Relaxed structures from a DFT study of interstitial Li at the antiphase boundary on (110) in InAs (F-43m)

They can include metastable forms and reference structures, such as a clean host or a free molecule. Learned potentials proposed many of the starting structures, and made any amorphous part.

A guest at one site (As64In64Li, charge +1), relaxed in r2SCAN:
129
Lattice="8.6396 -6.1091 0 8.6396 6.1091 0 0 0 34.6394" pbc="T T T"
As 4.319 -1.232 1.017
As 8.639 -1.233 1.018
As 12.958 -1.233 1.018
As 8.639 4.877 1.017
In 6.479 -2.755 1.092
In 10.799 -2.756 1.091
In 6.479 3.354 1.092
In 10.799 3.354 1.091
In 8.639 -5.806 3.163
In 4.319 0.303 3.163
In 8.639 0.303 3.163
In 12.958 0.303 3.163
As 6.478 -4.285 3.251
As 10.799 -4.285 3.251
As 6.479 1.824 3.251
As 10.799 1.824 3.251
As 4.319 -1.212 5.318
As 8.639 -1.213 5.317
As 12.958 -1.213 5.317
As 8.639 4.897 5.318
In 6.479 -2.726 5.4
In 10.799 -2.727 5.401
In 6.479 3.383 5.4
In 10.799 3.383 5.4
As 6.478 -4.376 7.531
As 10.799 -4.377 7.535
As 6.479 1.733 7.531
As 10.799 1.733 7.532
In 8.638 -5.95 7.574
In 4.32 0.159 7.574
In 8.639 0.159 7.572
In 12.958 0.159 7.572
In 4.32 -1.665 9.65
In 8.638 -1.666 9.646
In 12.959 -1.666 9.646
In 8.638 4.444 9.65
As 6.479 -3.241 9.705
As 10.799 -3.24 9.708
As 6.479 2.868 9.705
As 10.799 2.87 9.705
In 2.159 1.215 11.826
In 6.48 1.216 11.822
In 10.799 1.217 11.823
In 15.117 1.216 11.822
As 4.319 -0.298 11.919
As 8.64 -0.299 11.913
As 12.957 -0.299 11.913
As 8.638 5.811 11.919
As 6.474 -3.334 13.984
As 10.799 -3.335 13.993
As 6.484 2.775 13.984
As 10.799 2.768 13.99
In 4.313 -1.811 14.067
In 8.636 -1.817 14.055
In 12.962 -1.817 14.055
In 8.645 4.298 14.067
In 2.159 1.236 16.134
In 6.476 1.242 16.13
In 10.799 1.243 16.145
In 15.121 1.242 16.13
As 4.319 -0.28 16.231
As 8.637 -0.28 16.209
As 12.96 -0.28 16.209
As 8.639 5.829 16.231
As 6.455 -3.36 18.315
As 10.799 -3.335 18.344
In 8.583 -1.811 18.342
In 13.015 -1.811 18.342
As 6.503 2.749 18.315
As 10.799 2.776 18.309
In 4.315 -1.807 18.383
In 8.643 4.302 18.383
Li 10.799 -1.82 20.529
In 2.159 1.169 20.486
In 6.46 1.256 20.481
In 10.799 1.308 20.482
In 15.138 1.256 20.481
As 4.336 -0.313 20.572
As 8.642 -0.298 20.572
As 12.956 -0.298 20.572
As 8.622 5.796 20.572
As 10.799 -3.361 22.645
As 6.458 -3.382 22.658
As 6.5 2.727 22.658
As 10.799 2.749 22.668
In 4.315 -1.841 22.75
In 8.589 -1.844 22.789
In 13.009 -1.844 22.789
In 8.643 4.269 22.75
As 4.32 -0.191 24.867
As 8.637 -0.188 24.886
As 12.96 -0.188 24.886
In 6.476 1.387 24.945
In 10.799 1.386 24.94
In 15.122 1.387 24.945
As 8.638 5.918 24.867
In 2.159 1.384 24.96
In 6.473 -2.896 27.02
In 10.799 -2.884 27.025
As 4.315 -1.319 27.047
In 6.484 3.213 27.02
In 10.799 3.211 27.018
As 8.643 4.79 27.047
As 8.634 -1.324 27.059
As 12.963 -1.324 27.059
In 8.637 -5.783 29.191
In 4.32 0.326 29.191
In 8.639 0.327 29.198
In 12.958 0.327 29.198
As 6.478 -4.268 29.269
As 10.799 -4.27 29.266
As 6.48 1.841 29.269
As 10.799 1.841 29.269
As 4.319 -1.231 31.334
As 8.639 -1.233 31.337
As 12.958 -1.233 31.337
As 8.638 4.878 31.334
In 6.478 -2.753 31.431
In 10.799 -2.754 31.429
In 6.479 3.356 31.431
In 10.799 3.357 31.43
In 8.638 -5.81 33.502
In 4.319 0.299 33.502
In 8.639 0.299 33.503
In 12.958 0.299 33.503
As 6.478 -4.287 33.57
As 10.799 -4.288 33.569
As 6.479 1.822 33.57
As 10.799 1.823 33.569

A guest at one site (As64In64Li, charge +1), relaxed in r2SCAN:
129
Lattice="8.6396 -6.1091 0 8.6396 6.1091 0 0 0 34.6394" pbc="T T T"
As 12.959 -1.251 1.029
As 4.32 -1.241 1.028
As 8.635 -1.246 1.032
As 8.644 4.863 1.032
In 6.475 -2.77 1.111
In 10.794 -2.767 1.121
In 6.485 3.342 1.121
In 10.804 3.339 1.111
In 8.64 -5.819 3.187
In 4.32 0.289 3.186
In 8.639 0.29 3.187
In 12.959 0.291 3.184
As 6.48 -4.297 3.264
As 10.8 -4.297 3.27
As 6.479 1.812 3.269
As 10.799 1.812 3.264
As 4.32 -1.225 5.334
As 8.639 -1.225 5.334
As 12.959 -1.225 5.332
As 8.64 4.884 5.334
In 6.479 -2.74 5.425
In 10.799 -2.738 5.428
In 6.48 3.371 5.428
In 10.799 3.37 5.425
As 6.48 -4.391 7.546
As 10.8 -4.391 7.547
As 6.479 1.718 7.547
As 10.799 1.718 7.546
In 8.64 -5.966 7.6
In 4.32 0.143 7.599
In 8.639 0.143 7.6
In 12.959 0.144 7.598
As 6.48 -3.255 9.719
As 10.8 -3.255 9.72
In 4.32 -1.682 9.675
In 8.639 -1.681 9.675
In 12.959 -1.681 9.674
As 6.479 2.854 9.72
As 10.799 2.854 9.719
In 8.64 4.428 9.675
In 2.16 1.203 11.848
In 6.479 1.203 11.848
In 10.799 1.203 11.848
In 15.119 1.203 11.848
As 4.32 -0.311 11.933
As 8.639 -0.311 11.933
As 12.959 -0.31 11.933
As 8.64 5.798 11.933
As 6.48 -3.348 14
As 10.8 -3.348 14
As 6.479 2.761 14
As 10.799 2.761 14
In 4.32 -1.827 14.086
In 8.639 -1.827 14.086
In 12.959 -1.826 14.086
In 8.64 4.283 14.086
As 4.32 -0.293 16.234
As 8.639 -0.292 16.234
As 12.959 -0.292 16.234
In 2.16 1.23 16.157
In 6.479 1.23 16.157
In 10.799 1.23 16.157
In 15.119 1.23 16.157
As 8.64 5.817 16.234
As 6.48 -3.348 18.322
As 10.799 -3.348 18.321
As 6.48 2.761 18.321
As 10.799 2.761 18.322
In 4.32 -1.825 18.386
In 8.64 -1.824 18.386
In 12.959 -1.825 18.386
In 8.639 4.285 18.385
In 2.159 1.225 20.456
In 6.48 1.225 20.456
In 10.799 1.226 20.459
In 15.12 1.226 20.459
As 4.32 -0.294 20.554
As 8.64 -0.296 20.556
As 12.959 -0.294 20.556
As 8.639 5.813 20.556
As 6.475 -3.37 22.623
As 10.795 -3.37 22.62
As 6.483 2.739 22.62
As 10.804 2.739 22.623
In 8.635 -1.855 22.696
In 12.959 -1.865 22.687
In 4.32 -1.849 22.696
In 8.644 4.254 22.696
As 4.32 -0.204 24.845
As 8.638 -0.207 24.839
As 12.959 -0.205 24.828
As 8.641 5.902 24.839
In 2.16 1.365 24.865
In 6.48 1.365 24.865
In 10.792 1.372 24.876
In 15.127 1.372 24.876
In 10.764 -2.916 26.938
In 6.514 3.194 26.938
In 6.483 -2.924 26.959
As 4.319 -1.355 27.01
As 8.623 -1.323 27.024
As 12.959 -1.311 27.024
In 10.796 3.185 26.959
As 8.655 4.786 27.024
In 8.614 -5.814 29.163
In 4.32 0.221 29.167
In 8.664 0.296 29.163
In 12.959 0.379 29.164
As 10.806 -4.281 29.257
As 6.495 -4.249 29.251
Li 12.959 -2.818 29.256
As 6.473 1.828 29.257
As 10.784 1.86 29.251
As 8.62 -1.223 31.336
As 12.959 -1.236 31.327
As 8.659 4.886 31.336
In 6.478 -2.773 31.434
As 4.319 -1.252 31.354
In 10.8 3.337 31.434
In 10.751 -2.768 31.467
In 6.528 3.341 31.467
In 8.638 -5.827 33.524
In 4.319 0.288 33.516
In 8.64 0.282 33.524
In 12.959 0.299 33.54
As 6.483 -4.299 33.575
As 10.797 -4.3 33.592
As 6.482 1.809 33.592
As 10.795 1.81 33.575

A guest at one site (As64In64Li, charge +1), relaxed in r2SCAN:
129
Lattice="8.6396 -6.1091 0 8.6396 6.1091 0 0 0 34.6394" pbc="T T T"
As 4.311 -1.247 0.999
As 8.631 -1.247 0.997
As 12.951 -1.246 0.998
As 8.63 4.862 0.997
In 6.471 -2.77 1.064
In 10.791 -2.77 1.063
In 6.47 3.339 1.063
In 10.791 3.339 1.064
In 8.63 -5.821 3.135
In 4.311 0.287 3.138
In 8.631 0.288 3.135
In 12.95 0.289 3.136
As 6.471 -4.299 3.232
As 10.791 -4.301 3.229
As 6.47 1.808 3.229
As 10.79 1.81 3.232
As 4.311 -1.228 5.301
As 8.632 -1.226 5.297
As 12.951 -1.226 5.297
As 8.631 4.883 5.297
In 6.473 -2.741 5.374
In 10.792 -2.74 5.368
In 6.471 3.37 5.368
In 10.79 3.368 5.375
In 8.623 -5.961 7.546
As 6.464 -4.385 7.52
As 10.784 -4.39 7.507
In 8.634 0.147 7.546
In 12.948 0.145 7.548
In 4.309 0.158 7.542
As 6.474 1.72 7.507
As 10.792 1.724 7.52
In 4.313 -1.682 9.608
In 8.629 -1.678 9.621
In 12.953 -1.68 9.626
In 8.635 4.431 9.621
As 6.474 -3.257 9.699
As 10.79 -3.254 9.679
As 6.475 2.855 9.679
As 10.791 2.852 9.699
In 2.098 1.201 11.777
In 6.52 1.201 11.778
In 10.792 1.204 11.816
In 15.104 1.204 11.816
As 4.309 -0.314 11.92
As 8.65 -0.338 11.909
As 12.949 -0.315 11.897
As 8.607 5.772 11.908
As 6.485 -3.377 13.994
As 10.793 -3.362 13.994
Li 4.308 1.222 14.038
As 6.467 2.748 13.994
As 10.773 2.732 13.994
In 4.309 -1.894 14.079
In 8.61 -1.81 14.087
In 12.95 -1.756 14.083
In 8.65 4.301 14.086
As 4.311 -0.29 16.223
In 2.094 1.234 16.224
In 6.527 1.234 16.223
In 10.795 1.237 16.183
In 15.105 1.238 16.183
As 8.655 -0.315 16.251
As 12.95 -0.29 16.258
As 8.605 5.794 16.252
As 6.47 -3.347 18.336
As 10.789 2.762 18.336
As 10.787 -3.346 18.358
In 4.31 -1.83 18.432
In 8.627 -1.823 18.436
In 12.95 -1.825 18.421
As 6.473 2.763 18.358
In 8.633 4.286 18.436
In 2.147 1.224 20.511
In 6.474 1.224 20.51
In 10.796 1.23 20.498
In 15.105 1.23 20.498
As 4.311 -0.294 20.575
As 8.635 -0.294 20.584
As 12.95 -0.3 20.576
As 8.626 5.815 20.583
As 6.47 -3.369 22.647
As 10.79 2.741 22.647
As 10.791 -3.368 22.654
In 4.311 -1.855 22.74
In 8.631 -1.855 22.744
In 12.95 -1.853 22.743
As 6.469 2.741 22.653
In 8.63 4.254 22.744
As 4.313 -0.202 24.859
As 8.633 -0.203 24.862
As 12.952 -0.201 24.861
In 2.153 1.372 24.921
In 6.473 1.372 24.92
In 10.792 1.373 24.916
In 15.113 1.373 24.916
As 8.633 5.906 24.862
In 6.471 -2.912 26.992
In 10.791 -2.912 26.995
As 4.311 -1.339 27.032
As 8.631 -1.338 27.035
As 12.95 -1.338 27.034
In 6.47 3.197 26.994
In 10.79 3.197 26.993
As 8.63 4.771 27.035
In 8.631 -5.797 29.167
As 6.471 -4.283 29.248
As 10.792 -4.284 29.25
In 4.312 0.311 29.165
In 8.632 0.312 29.167
In 12.951 0.312 29.166
As 6.471 1.825 29.249
As 10.791 1.826 29.248
As 4.311 -1.247 31.316
As 8.631 -1.247 31.316
As 12.951 -1.246 31.316
As 8.631 4.862 31.316
In 6.471 -2.768 31.403
In 10.791 -2.768 31.404
In 6.471 3.341 31.404
In 10.791 3.341 31.403
In 8.631 -5.825 33.475
As 6.471 -4.302 33.55
As 10.791 -4.303 33.549
In 4.311 0.284 33.476
In 8.631 0.284 33.475
In 12.951 0.284 33.475
As 6.471 1.806 33.549
As 10.791 1.807 33.55

A guest at one site (As64In64Li, charge +1), relaxed in r2SCAN:
129
Lattice="8.6396 -6.1091 0 8.6396 6.1091 0 0 0 34.6394" pbc="T T T"
In 6.479 -2.758 1.05
In 10.798 -2.757 1.05
As 4.319 -1.234 0.986
As 8.638 -1.234 0.985
As 12.958 -1.234 0.985
In 6.478 3.351 1.05
In 10.798 3.352 1.05
As 8.638 4.875 0.986
In 8.638 -5.809 3.123
In 4.319 0.3 3.123
In 8.638 0.302 3.12
In 12.959 0.302 3.12
As 6.479 -4.287 3.22
As 10.798 -4.289 3.22
As 6.478 1.822 3.22
As 10.798 1.821 3.218
As 4.314 -1.213 5.288
As 8.635 -1.213 5.283
As 12.962 -1.213 5.283
As 8.643 4.896 5.288
In 6.474 -2.728 5.36
In 10.798 -2.718 5.351
In 6.483 3.381 5.36
In 10.798 3.375 5.361
In 8.631 -5.955 7.54
As 6.477 -4.376 7.503
As 10.798 -4.378 7.492
In 4.326 0.154 7.54
In 8.638 0.16 7.529
In 12.959 0.16 7.529
As 6.479 1.733 7.503
As 10.798 1.729 7.509
In 4.322 -1.659 9.623
In 8.604 -1.668 9.602
In 12.993 -1.668 9.602
In 8.635 4.45 9.623
As 6.462 -3.261 9.688
As 10.798 -3.273 9.687
As 6.495 2.849 9.688
As 10.798 2.88 9.674
In 2.159 1.147 11.828
In 6.454 1.23 11.826
In 15.143 1.23 11.826
In 10.798 1.306 11.831
Li 10.798 -1.765 11.92
As 4.334 -0.334 11.915
As 8.645 -0.302 11.921
As 12.951 -0.302 11.921
As 8.623 5.775 11.915
As 6.459 -3.36 14
As 10.798 -3.346 13.99
As 6.498 2.749 14
As 10.798 2.779 14.018
In 4.318 -1.81 14.098
In 8.589 -1.815 14.132
In 13.007 -1.815 14.132
In 8.639 4.299 14.098
As 4.322 -0.283 16.239
In 2.159 1.228 16.204
In 6.477 1.245 16.189
In 10.798 1.239 16.18
In 15.119 1.245 16.189
As 8.634 5.826 16.239
As 8.636 -0.282 16.256
As 12.96 -0.282 16.256
As 6.474 -3.335 18.335
As 10.798 -3.331 18.332
As 6.483 2.774 18.335
As 10.798 2.768 18.331
In 4.314 -1.812 18.415
In 8.633 -1.815 18.424
In 12.963 -1.815 18.424
In 8.643 4.297 18.415
In 2.159 1.237 20.487
In 6.479 1.238 20.49
In 10.798 1.239 20.49
In 15.117 1.238 20.49
As 4.318 -0.284 20.567
As 8.639 -0.284 20.573
As 12.958 -0.284 20.573
As 8.638 5.825 20.567
As 6.478 -3.357 22.637
As 10.798 -3.356 22.635
As 6.479 2.752 22.637
As 10.798 2.753 22.637
In 4.318 -1.842 22.728
In 8.638 -1.843 22.731
In 12.959 -1.843 22.731
In 8.638 4.267 22.728
As 4.319 -0.19 24.849
As 8.638 5.919 24.849
As 8.639 -0.19 24.851
As 12.958 -0.19 24.851
In 2.159 1.384 24.901
In 6.479 1.384 24.903
In 10.798 1.384 24.903
In 15.118 1.384 24.903
In 6.478 -2.9 26.979
In 10.798 -2.9 26.978
As 4.319 -1.326 27.022
As 8.639 -1.327 27.023
As 12.958 -1.327 27.023
In 6.479 3.209 26.979
In 10.798 3.209 26.978
As 8.638 4.783 27.022
In 8.638 -5.785 29.151
As 6.478 -4.271 29.236
As 10.798 -4.271 29.236
In 4.319 0.324 29.151
In 8.639 0.324 29.152
In 12.958 0.324 29.152
As 6.479 1.838 29.236
As 10.798 1.839 29.236
As 4.319 -1.234 31.303
As 8.639 -1.234 31.303
As 12.958 -1.234 31.303
As 8.638 4.876 31.303
In 6.479 -2.755 31.389
In 10.798 -2.755 31.389
In 6.479 3.354 31.389
In 10.798 3.354 31.389
In 8.638 -5.812 33.461
As 6.478 -4.289 33.537
As 10.798 -4.29 33.537
In 4.319 0.297 33.461
In 8.639 0.297 33.46
In 12.958 0.297 33.46
As 6.479 1.82 33.537
As 10.798 1.82 33.537

A guest at one site (As64In64Li, charge +1), relaxed in r2SCAN:
129
Lattice="8.6396 -6.1091 0 8.6396 6.1091 0 0 0 34.6394" pbc="T T T"
In 6.472 -2.779 1.049
As 4.313 -1.254 0.98
As 8.63 -1.256 0.986
As 12.952 -1.254 0.99
In 10.792 3.331 1.049
As 8.634 4.854 0.985
In 10.791 -2.776 1.055
In 6.473 3.332 1.055
In 8.633 -5.838 3.123
In 4.312 0.3 3.099
In 8.631 0.271 3.123
In 12.951 0.278 3.125
As 6.477 -4.315 3.217
As 10.787 -4.305 3.229
As 6.477 1.804 3.23
As 10.787 1.794 3.215
As 4.311 -1.294 5.214
As 8.639 -1.231 5.298
As 12.951 -1.231 5.294
As 8.626 4.878 5.297
In 6.501 -2.771 5.362
In 10.798 -2.752 5.375
In 10.763 3.336 5.362
In 6.467 3.359 5.375
In 4.315 0.037 7.428
In 8.625 -5.972 7.549
As 6.477 -4.384 7.522
As 10.807 -4.408 7.521
In 8.639 0.138 7.55
In 12.953 0.157 7.529
As 6.459 1.702 7.52
As 10.788 1.724 7.522
In 4.314 -1.699 9.641
As 6.478 -3.264 9.708
As 10.789 -3.259 9.716
In 8.608 -1.65 9.656
In 12.952 -1.602 9.651
As 6.474 2.848 9.716
As 10.787 2.847 9.706
In 8.654 4.459 9.654
Li 4.312 1.39 9.882
As 4.313 -0.282 11.916
As 8.671 -0.333 11.944
As 12.953 -0.308 11.944
In 2.075 1.211 11.929
In 6.553 1.209 11.929
In 10.807 1.222 11.858
In 15.101 1.221 11.86
As 8.597 5.776 11.943
As 6.472 -3.334 14.005
As 10.789 -3.335 14.043
As 6.477 2.775 14.042
As 10.795 2.774 14.005
In 4.313 -1.817 14.114
In 8.629 -1.814 14.13
In 12.953 -1.814 14.109
In 8.638 4.295 14.129
As 4.314 -0.282 16.246
As 12.954 -0.287 16.249
In 2.151 1.238 16.209
In 6.477 1.238 16.208
In 10.8 1.246 16.185
In 15.107 1.246 16.185
As 8.639 -0.278 16.258
As 8.628 5.831 16.258
As 6.474 -3.339 18.338
As 6.472 2.772 18.35
As 10.793 2.77 18.338
As 10.794 -3.337 18.35
In 4.314 -1.819 18.416
In 8.634 -1.816 18.424
In 12.953 -1.813 18.422
In 8.633 4.294 18.423
In 2.154 1.232 20.499
In 6.473 1.232 20.498
In 10.793 1.235 20.491
In 15.114 1.234 20.492
As 4.314 -0.29 20.571
As 8.633 -0.288 20.577
As 12.953 -0.286 20.576
As 8.633 5.821 20.577
As 6.473 -3.362 22.642
As 10.793 -3.362 22.647
As 6.472 2.747 22.646
As 10.792 2.747 22.642
In 4.313 -1.849 22.729
In 8.633 -1.849 22.733
In 12.952 -1.847 22.732
In 8.632 4.261 22.733
As 4.313 -0.199 24.853
As 8.633 -0.199 24.856
As 12.953 -0.198 24.855
In 2.154 1.375 24.908
In 6.473 1.375 24.907
In 10.793 1.375 24.904
In 15.113 1.375 24.904
As 8.633 5.91 24.856
In 6.473 -2.911 26.98
In 10.792 -2.911 26.982
As 4.313 -1.337 27.025
As 8.632 -1.337 27.027
As 12.952 -1.337 27.027
In 6.472 3.198 26.982
In 10.792 3.198 26.98
As 8.632 4.772 27.027
In 8.632 -5.797 29.153
As 6.473 -4.284 29.239
As 10.792 -4.283 29.241
In 4.313 0.313 29.151
In 8.632 0.312 29.154
In 12.952 0.312 29.154
As 6.473 1.826 29.241
As 10.792 1.826 29.238
As 4.312 -1.249 31.302
As 8.632 -1.248 31.307
As 12.952 -1.249 31.306
As 8.633 4.861 31.306
In 6.472 -2.77 31.39
In 10.792 -2.77 31.393
In 6.473 3.34 31.393
In 10.792 3.339 31.39
In 8.632 -5.828 33.462
As 6.471 -4.308 33.538
As 10.792 -4.306 33.542
In 4.312 0.28 33.456
In 8.631 0.281 33.462
In 12.952 0.277 33.462
As 6.472 1.803 33.542
As 10.793 1.801 33.538

A guest at one site (As64In64Li, charge +1), relaxed in r2SCAN:
129
Lattice="8.6396 -6.1091 0 8.6396 6.1091 0 0 0 34.6394" pbc="T T T"
As 4.321 -1.255 1.011
As 8.641 -1.256 1.023
As 12.958 -1.256 1.023
As 8.639 4.854 1.011
In 6.481 -2.778 1.096
In 10.8 -2.78 1.095
In 6.479 3.331 1.096
In 10.8 3.334 1.089
In 8.639 -5.828 3.164
As 6.48 -4.305 3.25
As 10.8 -4.307 3.248
In 4.321 0.281 3.164
In 8.64 0.283 3.171
In 12.959 0.283 3.171
As 6.48 1.804 3.25
As 10.8 1.806 3.244
As 4.321 -1.231 5.315
As 8.641 -1.232 5.319
As 12.959 -1.232 5.319
As 8.64 4.878 5.315
In 6.48 -2.745 5.405
In 10.8 -2.746 5.404
In 6.48 3.364 5.405
In 10.8 3.365 5.401
As 6.48 -4.395 7.528
As 10.8 -4.395 7.528
As 6.48 1.714 7.528
As 10.8 1.715 7.526
In 8.64 -5.969 7.577
In 4.32 0.14 7.577
In 8.64 0.141 7.58
In 12.959 0.141 7.58
As 6.48 -3.257 9.7
As 10.8 -3.257 9.7
In 4.32 -1.683 9.652
In 8.64 -1.683 9.655
In 12.96 -1.683 9.655
As 6.48 2.852 9.7
As 10.8 2.852 9.698
In 8.64 4.426 9.652
In 2.16 1.203 11.826
In 6.48 1.203 11.826
In 10.8 1.202 11.823
In 15.12 1.203 11.826
As 4.32 -0.31 11.911
As 8.64 -0.311 11.913
As 12.96 -0.311 11.913
As 8.64 5.799 11.911
As 6.48 -3.346 13.979
As 10.8 -3.345 13.978
As 6.48 2.763 13.979
As 10.8 2.764 13.974
In 4.32 -1.824 14.063
In 8.639 -1.824 14.065
In 12.96 -1.824 14.065
In 8.64 4.285 14.063
In 2.16 1.238 16.135
In 6.48 1.234 16.134
In 10.8 1.235 16.128
In 15.119 1.234 16.134
As 4.319 -0.286 16.211
As 8.64 -0.288 16.215
As 12.959 -0.288 16.215
As 8.641 5.823 16.211
As 6.478 -3.339 18.298
As 10.8 -3.34 18.302
As 6.482 2.77 18.298
As 10.8 2.769 18.292
In 4.32 -1.816 18.361
In 8.639 -1.817 18.367
In 12.961 -1.817 18.367
In 8.64 4.293 18.361
In 2.16 1.237 20.437
In 6.482 1.244 20.436
In 10.8 1.215 20.411
In 15.118 1.244 20.436
As 4.325 -0.279 20.528
As 8.635 -0.289 20.542
As 12.965 -0.289 20.542
As 8.635 5.83 20.528
As 10.8 2.809 22.526
As 6.486 -3.362 22.61
As 10.8 -3.363 22.606
As 6.473 2.747 22.61
In 4.349 -1.821 22.674
In 8.646 -1.843 22.687
In 12.954 -1.843 22.687
In 8.61 4.288 22.674
In 10.8 1.478 24.74
As 4.324 -0.209 24.834
As 8.654 -0.186 24.833
As 12.946 -0.186 24.832
In 2.16 1.358 24.842
As 8.636 5.9 24.834
In 6.473 1.378 24.861
In 15.126 1.378 24.861
In 10.8 -2.992 26.964
In 6.457 -2.944 26.967
As 4.325 -1.33 27.019
As 8.637 -1.334 27.028
As 12.962 -1.334 27.028
In 6.503 3.165 26.967
In 10.8 3.215 26.954
As 8.634 4.779 27.019
Li 10.8 0.125 27.194
In 8.653 -5.815 29.172
In 4.307 0.294 29.172
In 8.561 0.306 29.241
In 13.038 0.305 29.241
As 10.8 1.798 29.228
As 6.517 -4.261 29.256
As 10.8 -4.286 29.257
As 6.443 1.848 29.256
As 4.318 -1.259 31.317
As 8.641 4.85 31.317
In 6.476 -2.78 31.441
In 10.8 -2.779 31.422
As 8.636 -1.259 31.355
As 12.963 -1.259 31.355
In 6.484 3.33 31.441
In 10.8 3.332 31.426
In 8.646 -5.84 33.497
In 4.314 0.269 33.497
In 8.637 0.278 33.521
In 12.963 0.278 33.521
As 6.485 -4.315 33.57
As 10.8 -4.307 33.561
As 6.475 1.794 33.57
As 10.8 1.797 33.558
